Relaxed structures from a DFT study of interstitial B at the 90° Shockley partial in Si (Fd-3m)

They can include metastable forms and reference structures, such as a clean host or a free molecule. Learned potentials proposed many of the starting structures, and made any amorphous part.

The host after the guest has left (Si576), relaxed in r2SCAN:
576
Lattice="18.8602 -18.9094 0.0129 21.0645 18.9094 -0.0214 0 0 15.3992" pbc="T T T"
Si 19.641 -16.155 0.031
Si 21.829 -15.359 0.021
Si 15.08 -12.984 0.022
Si 21.734 -13.005 0.007
Si 17.3 -12.198 0.017
Si 10.552 -9.861 0.018
Si 17.264 -9.833 0.005
Si 8.258 -5.886 0.009
Si 3.673 -2.764 0.027
Si 7.345 2.785 -0.005
Si 34.024 2.75 0.042
Si 13.751 2.893 -0.001
Si 36.239 3.561 0.021
Si 29.385 5.787 0.04
Si 16.019 5.943 -0.008
Si 31.621 6.648 0.014
Si 24.873 6.667 -0.013
Si 24.897 9.036 -0.005
Si 18.244 9.064 0
Si 13.843 9.831 0.009
Si 27.133 9.817 0.012
Si 20.454 9.851 -0.007
Si 13.809 12.166 0.043
Si 20.414 12.208 0.005
Si 27.103 12.195 0.002
Si 15.987 12.99 0.022
Si 22.625 12.991 0
Si 22.527 15.35 0.008
Si 18.064 16.152 0.031
Si 34.749 -3.566 0.06
Si 3.347 -0.404 0.09
Si 36.59 -0.401 0.068
Si 1.081 0.393 0.052
Si 7.632 0.423 0.071
Si 34.326 0.389 0.104
Si 29.389 3.37 0.078
Si 30.431 -2.886 0.15
Si 13.353 0.612 0.244
Si 29.991 -0.606 0.566
Si 11.14 0.614 1.242
Si 27.736 -0.623 1.523
Si 10.584 2.865 1.747
Si 11.719 -3.424 1.797
Si 23.331 0.387 1.807
Si 8.346 6.759 1.846
Si 18.428 -12.987 1.941
Si 25.027 -12.967 1.911
Si 20.633 -12.204 1.931
Si 13.918 -9.824 1.931
Si 20.593 -9.849 1.92
Si 27.186 -9.829 1.885
Si 22.799 -9.06 1.914
Si 29.407 -9.108 1.908
Si 9.435 -9.04 1.945
Si 16.153 -9.039 1.934
Si 29.396 -6.79 1.906
Si 16.176 -6.669 1.929
Si 22.817 -6.714 1.903
Si 9.435 -6.636 1.93
Si 25.029 -5.952 1.886
Si 18.421 -5.897 1.918
Si 11.687 -5.822 1.864
Si 25.092 -3.609 1.866
Si 18.522 -3.536 1.915
Si 27.305 -2.905 1.853
Si 14.057 -2.7 1.892
Si 20.773 -2.749 1.896
Si 21.057 -0.399 1.878
Si 16.752 0.403 1.935
Si 23.641 2.734 1.882
Si 4.078 2.755 1.936
Si 16.974 2.758 1.915
Si 19.201 3.549 1.907
Si 25.942 3.472 1.873
Si 6.23 3.601 1.899
Si 12.718 3.728 1.903
Si 19.301 5.905 1.911
Si 26.005 5.852 1.897
Si 32.786 5.889 1.942
Si 12.739 6.035 1.912
Si 14.952 6.744 1.916
Si 21.528 6.695 1.908
Si 28.275 9.018 1.935
Si 14.95 9.074 1.93
Si 21.556 9.056 1.919
Si 23.783 9.839 1.918
Si 17.147 9.86 1.923
Si 17.104 12.206 1.935
Si 23.752 12.205 1.926
Si 19.299 12.996 1.931
Si 25.977 13.002 1.927
Si 19.196 15.348 1.94
Si 21.386 16.143 1.932
Si 21.077 18.503 1.943
Si 16.332 -16.135 1.966
Si 18.532 -15.343 1.957
Si 13.947 -12.201 1.951
Si 31.578 -5.983 1.991
Si 4.829 -3.541 1.955
Si 33.661 -2.771 1.998
Si 7.053 -2.71 1.956
Si 14.533 -0.373 1.99
Si 4.477 0.409 2.01
Si 37.708 0.413 1.955
Si 30.639 2.644 2.03
Si 32.86 3.517 1.969
Si 28.267 6.614 1.956
Si 31.524 -3.649 2.056
Si 33.306 -0.42 2.089
Si 6.79 -0.344 2.106
Si 31.03 0.309 2.425
Si 11.233 -0.343 3.452
Si 26.752 0.308 3.534
Si 10.656 -2.649 3.745
Si 24.45 -0.413 3.688
Si 9.473 3.677 3.683
Si 9.454 6.001 3.748
Si 23.931 -12.199 3.846
Si 23.892 -9.856 3.837
Si 26.091 -9.076 3.816
Si 12.785 -9.02 3.848
Si 19.5 -9.05 3.847
Si 19.53 -6.691 3.837
Si 26.092 -6.749 3.816
Si 12.795 -6.623 3.821
Si 28.307 -6.044 3.823
Si 21.754 -5.899 3.827
Si 28.322 -3.737 3.802
Si 21.863 -3.541 3.813
Si 24.096 -2.756 3.791
Si 17.423 -2.738 3.841
Si 20.004 0.399 3.832
Si 27.078 2.654 3.787
Si 13.691 2.782 3.809
Si 20.285 2.75 3.826
Si 22.541 3.536 3.808
Si 15.907 3.557 3.835
Si 15.996 5.91 3.839
Si 22.638 5.9 3.824
Si 18.21 6.695 3.835
Si 24.888 6.671 3.819
Si 11.647 6.767 3.834
Si 18.234 9.047 3.842
Si 24.915 9.05 3.835
Si 11.641 9.086 3.84
Si 20.444 9.84 3.844
Si 27.154 9.852 3.849
Si 27.145 12.246 3.847
Si 19.653 -16.146 3.884
Si 21.838 -15.345 3.874
Si 15.097 -12.978 3.875
Si 21.739 -12.995 3.858
Si 17.315 -12.193 3.869
Si 10.555 -9.858 3.869
Si 17.277 -9.831 3.855
Si 15.057 -5.863 3.852
Si 8.32 -5.805 3.863
Si 34.788 -3.578 3.895
Si 15.129 -3.488 3.853
Si 8.306 -3.39 3.853
Si 3.649 -2.77 3.872
Si 3.33 -0.409 3.881
Si 17.73 -0.39 3.894
Si 36.702 -0.395 3.9
Si 1.097 0.403 3.872
Si 13.433 0.425 3.882
Si 34.479 0.416 3.906
Si 34.057 2.761 3.891
Si 7.298 2.887 3.85
Si 29.419 3.365 3.929
Si 36.265 3.572 3.876
Si 29.398 5.785 3.89
Si 31.631 6.653 3.867
Si 13.852 9.832 3.858
Si 13.83 12.16 3.887
Si 20.406 12.197 3.853
Si 16.008 12.983 3.866
Si 22.615 12.983 3.85
Si 22.511 15.34 3.856
Si 18.099 16.15 3.872
Si 30.463 -2.894 4.013
Si 7.699 0.596 4.124
Si 30.076 -0.617 4.494
Si 9.905 0.602 5.117
Si 27.8 -0.596 5.398
Si 10.45 2.846 5.616
Si 27.197 -9.834 5.737
Si 25.041 -5.93 5.74
Si 25.117 -3.588 5.725
Si 18.54 -3.541 5.75
Si 11.707 -3.431 5.731
Si 27.336 -2.87 5.71
Si 20.793 -2.747 5.737
Si 21.123 -0.401 5.718
Si 23.395 0.385 5.651
Si 23.643 2.738 5.724
Si 19.198 3.543 5.747
Si 25.93 3.485 5.703
Si 12.664 3.58 5.736
Si 12.708 5.925 5.743
Si 25.999 5.861 5.738
Si 8.36 6.742 5.697
Si 16.333 -16.139 5.828
Si 18.535 -15.345 5.815
Si 18.431 -12.987 5.798
Si 25.026 -12.95 5.785
Si 13.956 -12.194 5.796
Si 20.637 -12.2 5.786
Si 13.923 -9.82 5.773
Si 20.598 -9.844 5.774
Si 22.806 -9.053 5.761
Si 29.402 -9.068 5.771
Si 9.432 -9.043 5.791
Si 16.158 -9.04 5.777
Si 16.185 -6.673 5.766
Si 22.829 -6.704 5.753
Si 29.399 -6.745 5.773
Si 9.431 -6.643 5.786
Si 31.604 -6.001 5.834
Si 18.43 -5.899 5.76
Si 11.68 -5.828 5.758
Si 4.811 -3.556 5.788
Si 33.709 -2.782 5.821
Si 7.02 -2.712 5.772
Si 14.017 -2.693 5.801
Si 33.493 -0.41 5.833
Si 4.308 0.402 5.839
Si 16.594 0.411 5.816
Si 37.774 0.416 5.814
Si 4.081 2.768 5.788
Si 16.962 2.754 5.76
Si 32.885 3.524 5.823
Si 6.239 3.624 5.795
Si 19.299 5.903 5.757
Si 32.799 5.895 5.793
Si 28.253 6.639 5.781
Si 14.918 6.702 5.764
Si 21.53 6.687 5.751
Si 14.934 9.044 5.78
Si 21.555 9.048 5.765
Si 28.268 9.032 5.773
Si 17.141 9.829 5.768
Si 23.783 9.827 5.763
Si 17.11 12.174 5.777
Si 23.746 12.194 5.771
Si 19.302 12.987 5.783
Si 25.968 12.988 5.771
Si 19.207 15.342 5.793
Si 21.399 16.143 5.789
Si 21.148 18.512 5.804
Si 31.582 -3.679 5.894
Si 6.519 -0.378 5.887
Si 14.271 -0.333 5.926
Si 30.673 2.661 5.889
Si 31.297 0.359 6.212
Si 9.808 -0.377 7.304
Si 26.808 0.327 7.423
Si 24.099 -2.751 7.646
Si 10.403 -2.684 7.59
Si 24.48 -0.412 7.56
Si 20.012 0.397 7.627
Si 27.047 2.684 7.621
Si 9.468 3.67 7.575
Si 9.445 5.992 7.624
Si 19.654 -16.149 7.743
Si 21.839 -15.349 7.728
Si 15.082 -12.988 7.728
Si 21.746 -12.991 7.711
Si 17.303 -12.196 7.721
Si 23.93 -12.164 7.701
Si 10.552 -9.859 7.719
Si 17.268 -9.832 7.707
Si 23.903 -9.822 7.689
Si 12.788 -9.047 7.697
Si 19.493 -9.048 7.698
Si 26.109 -9.041 7.661
Si 12.815 -6.662 7.669
Si 19.523 -6.688 7.689
Si 26.129 -6.701 7.666
Si 8.254 -5.885 7.709
Si 15.071 -5.892 7.691
Si 21.751 -5.899 7.677
Si 28.34 -5.934 7.689
Si 28.389 -3.588 7.685
Si 34.802 -3.629 7.721
Si 8.178 -3.513 7.699
Si 15.17 -3.526 7.684
Si 21.86 -3.539 7.665
Si 3.672 -2.765 7.734
Si 17.445 -2.751 7.673
Si 17.762 -0.403 7.669
Si 36.739 -0.407 7.739
Si 34.534 0.377 7.743
Si 20.28 2.748 7.667
Si 7.343 2.785 7.696
Si 13.752 2.891 7.696
Si 29.35 3.431 7.724
Si 22.536 3.531 7.654
Si 15.96 3.611 7.683
Si 36.241 3.558 7.736
Si 29.374 5.826 7.708
Si 16.018 5.948 7.69
Si 22.63 5.892 7.673
Si 11.65 6.735 7.662
Si 18.229 6.718 7.685
Si 24.88 6.655 7.67
Si 31.617 6.651 7.708
Si 24.898 9.028 7.687
Si 11.645 9.056 7.667
Si 18.244 9.067 7.698
Si 13.85 9.823 7.711
Si 20.455 9.849 7.694
Si 27.133 9.814 7.702
Si 13.825 12.154 7.749
Si 20.414 12.204 7.708
Si 27.101 12.193 7.698
Si 16.016 12.946 7.703
Si 22.626 12.988 7.703
Si 22.526 15.348 7.714
Si 18.1 16.136 7.721
Si 3.354 -0.404 7.812
Si 1.096 0.397 7.792
Si 7.624 0.422 7.774
Si 34.034 2.715 7.756
Si 30.599 -2.858 7.85
Si 13.35 0.611 7.94
Si 31.154 -0.622 8.376
Si 11.139 0.613 8.939
Si 10.585 2.863 9.445
Si 11.718 -3.424 9.495
Si 33.317 -0.604 9.475
Si 27.599 -0.434 9.482
Si 23.32 0.386 9.483
Si 8.346 6.759 9.544
Si 18.425 -12.991 9.644
Si 25.028 -12.966 9.611
Si 13.9 -12.252 9.647
Si 20.633 -12.201 9.633
Si 13.894 -9.86 9.63
Si 20.598 -9.844 9.62
Si 27.187 -9.828 9.582
Si 16.134 -9.061 9.632
Si 29.405 -9.106 9.6
Si 9.431 -9.041 9.643
Si 22.806 -9.046 9.614
Si 29.396 -6.787 9.599
Si 16.166 -6.684 9.626
Si 22.831 -6.696 9.602
Si 9.433 -6.637 9.628
Si 18.412 -5.906 9.614
Si 25.046 -5.915 9.589
Si 11.685 -5.823 9.563
Si 25.134 -3.563 9.579
Si 18.517 -3.542 9.608
Si 20.768 -2.751 9.585
Si 27.349 -2.792 9.603
Si 14.057 -2.7 9.588
Si 21.049 -0.399 9.558
Si 16.758 0.404 9.618
Si 23.63 2.734 9.577
Si 4.082 2.755 9.641
Si 16.979 2.759 9.608
Si 19.208 3.549 9.599
Si 25.923 3.479 9.57
Si 6.233 3.601 9.601
Si 12.72 3.725 9.6
Si 32.724 5.804 9.632
Si 19.304 5.907 9.609
Si 25.996 5.857 9.595
Si 12.742 6.03 9.607
Si 28.255 6.624 9.645
Si 14.954 6.743 9.619
Si 21.533 6.691 9.603
Si 28.269 9.023 9.63
Si 14.952 9.072 9.637
Si 21.556 9.053 9.619
Si 23.785 9.831 9.616
Si 17.149 9.856 9.629
Si 17.104 12.2 9.647
Si 23.752 12.199 9.628
Si 19.299 12.992 9.638
Si 25.977 12.995 9.629
Si 21.381 16.14 9.642
Si 16.325 -16.148 9.677
Si 18.527 -15.348 9.663
Si 31.586 -6.021 9.709
Si 4.827 -3.546 9.659
Si 33.737 -2.896 9.666
Si 7.05 -2.712 9.659
Si 14.538 -0.373 9.68
Si 4.477 0.407 9.728
Si 37.677 0.397 9.708
Si 30.384 2.652 9.716
Si 32.735 3.389 9.656
Si 19.192 15.343 9.652
Si 21.059 18.499 9.679
Si 31.567 -3.7 9.782
Si 6.79 -0.346 9.815
Si 29.776 0.352 9.961
Si 11.24 -0.343 11.149
Si 10.658 -2.649 11.444
Si 24.266 -0.413 11.45
Si 26.476 0.358 11.363
Si 9.475 3.674 11.381
Si 9.455 5.997 11.444
Si 23.927 -12.204 11.544
Si 23.887 -9.862 11.534
Si 19.483 -9.066 11.543
Si 26.085 -9.084 11.512
Si 12.775 -9.031 11.545
Si 26.082 -6.758 11.513
Si 19.513 -6.705 11.533
Si 12.791 -6.631 11.517
Si 28.296 -6.061 11.515
Si 15.052 -5.869 11.549
Si 21.735 -5.912 11.523
Si 28.312 -3.755 11.509
Si 21.833 -3.557 11.509
Si 15.126 -3.492 11.549
Si 24.056 -2.769 11.493
Si 17.419 -2.741 11.535
Si 34.141 0.321 11.549
Si 19.987 0.399 11.517
Si 20.281 2.75 11.524
Si 26.982 2.682 11.534
Si 13.695 2.782 11.507
Si 22.536 3.537 11.509
Si 15.913 3.555 11.532
Si 15.999 5.907 11.54
Si 22.637 5.9 11.525
Si 18.213 6.696 11.537
Si 24.888 6.67 11.525
Si 11.649 6.758 11.527
Si 24.915 9.047 11.538
Si 11.642 9.074 11.528
Si 20.444 9.839 11.547
Si 27.147 12.24 11.55
Si 19.649 -16.152 11.586
Si 21.835 -15.35 11.574
Si 15.06 -13.016 11.569
Si 21.735 -13 11.557
Si 17.285 -12.219 11.564
Si 10.547 -9.871 11.564
Si 17.259 -9.853 11.552
Si 8.32 -5.807 11.563
Si 34.778 -3.595 11.634
Si 8.308 -3.392 11.553
Si 3.644 -2.775 11.577
Si 3.316 -0.414 11.596
Si 17.719 -0.391 11.583
Si 36.491 -0.418 11.579
Si 1.074 0.395 11.599
Si 13.442 0.424 11.578
Si 33.969 2.699 11.568
Si 7.302 2.884 11.55
Si 36.2 3.526 11.562
Si 29.356 5.816 11.603
Si 31.607 6.634 11.561
Si 18.232 9.05 11.552
Si 13.851 9.822 11.57
Si 27.156 9.844 11.555
Si 13.822 12.147 11.613
Si 20.402 12.196 11.561
Si 15.998 12.97 11.584
Si 22.613 12.979 11.554
Si 22.505 15.337 11.563
Si 18.075 16.15 11.58
Si 30.435 -2.874 11.694
Si 29.312 3.42 11.658
Si 7.71 0.595 11.824
Si 29.83 -0.624 12.128
Si 9.916 0.603 12.816
Si 27.618 -0.657 13.104
Si 10.454 2.847 13.315
Si 27.19 -9.848 13.431
Si 22.8 -6.729 13.449
Si 25.007 -5.968 13.435
Si 25.054 -3.633 13.422
Si 18.522 -3.549 13.449
Si 11.71 -3.433 13.429
Si 27.26 -2.944 13.406
Si 20.769 -2.755 13.436
Si 21.038 -0.404 13.435
Si 23.264 0.403 13.39
Si 23.61 2.746 13.446
Si 19.198 3.541 13.449
Si 12.667 3.58 13.435
Si 12.709 5.925 13.442
Si 8.358 6.732 13.393
Si 16.298 -16.154 13.51
Si 18.508 -15.362 13.504
Si 18.412 -13.003 13.491
Si 25.024 -12.957 13.482
Si 13.934 -12.211 13.491
Si 20.621 -12.217 13.481
Si 20.582 -9.861 13.47
Si 13.911 -9.834 13.469
Si 16.147 -9.051 13.474
Si 22.788 -9.075 13.457
Si 29.401 -9.099 13.459
Si 9.431 -9.049 13.49
Si 29.387 -6.786 13.454
Si 16.176 -6.683 13.463
Si 9.433 -6.647 13.484
Si 31.568 -5.982 13.539
Si 18.419 -5.908 13.458
Si 11.68 -5.83 13.456
Si 4.814 -3.56 13.487
Si 33.641 -2.775 13.545
Si 7.024 -2.714 13.471
Si 14.019 -2.693 13.5
Si 4.32 0.4 13.533
Si 16.596 0.409 13.517
Si 37.615 0.387 13.503
Si 4.082 2.764 13.485
Si 16.963 2.752 13.461
Si 25.896 3.506 13.455
Si 32.836 3.5 13.509
Si 6.239 3.619 13.493
Si 19.3 5.901 13.459
Si 25.986 5.875 13.462
Si 32.774 5.875 13.486
Si 28.247 6.636 13.517
Si 14.92 6.697 13.466
Si 21.53 6.686 13.454
Si 14.935 9.037 13.487
Si 21.556 9.047 13.467
Si 28.266 9.029 13.49
Si 17.135 9.838 13.48
Si 23.783 9.826 13.465
Si 17.096 12.188 13.502
Si 23.748 12.192 13.472
Si 19.289 12.996 13.487
Si 25.97 12.985 13.472
Si 19.186 15.355 13.504
Si 21.381 16.144 13.492
Si 21.049 18.503 13.497
Si 31.509 -3.648 13.604
Si 6.529 -0.379 13.584
Si 33.217 -0.434 13.615
Si 14.272 -0.333 13.626
Si 30.601 2.665 13.57
Si 30.947 0.326 13.919
Si 9.816 -0.377 15.002
Si 26.675 0.299 15.091
Si 28.3 -3.755 15.347
Si 24.061 -2.766 15.342
Si 10.407 -2.684 15.289
Si 24.386 -0.418 15.251
Si 27.052 2.647 15.338
Si 9.47 3.67 15.274
Si 9.445 5.992 15.323
Si 23.917 -12.185 15.398
Si 23.881 -9.85 15.387
Si 19.488 -9.055 15.396
Si 26.085 -9.087 15.357
Si 12.789 -9.047 15.396
Si 26.081 -6.762 15.359
Si 12.815 -6.663 15.367
Si 19.513 -6.694 15.388
Si 28.295 -6.059 15.372
Si 15.071 -5.893 15.392
Si 21.738 -5.911 15.377
Si 21.834 -3.551 15.366
Si 8.183 -3.514 15.397
Si 15.169 -3.527 15.386
Si 17.443 -2.753 15.379
Si 17.744 -0.404 15.386
Si 19.984 0.399 15.358
Si 20.269 2.749 15.378
Si 22.522 3.539 15.374
Si 15.96 3.607 15.385
Si 22.626 5.898 15.383
Si 11.65 6.734 15.363
Si 18.229 6.716 15.386
Si 11.643 9.055 15.368
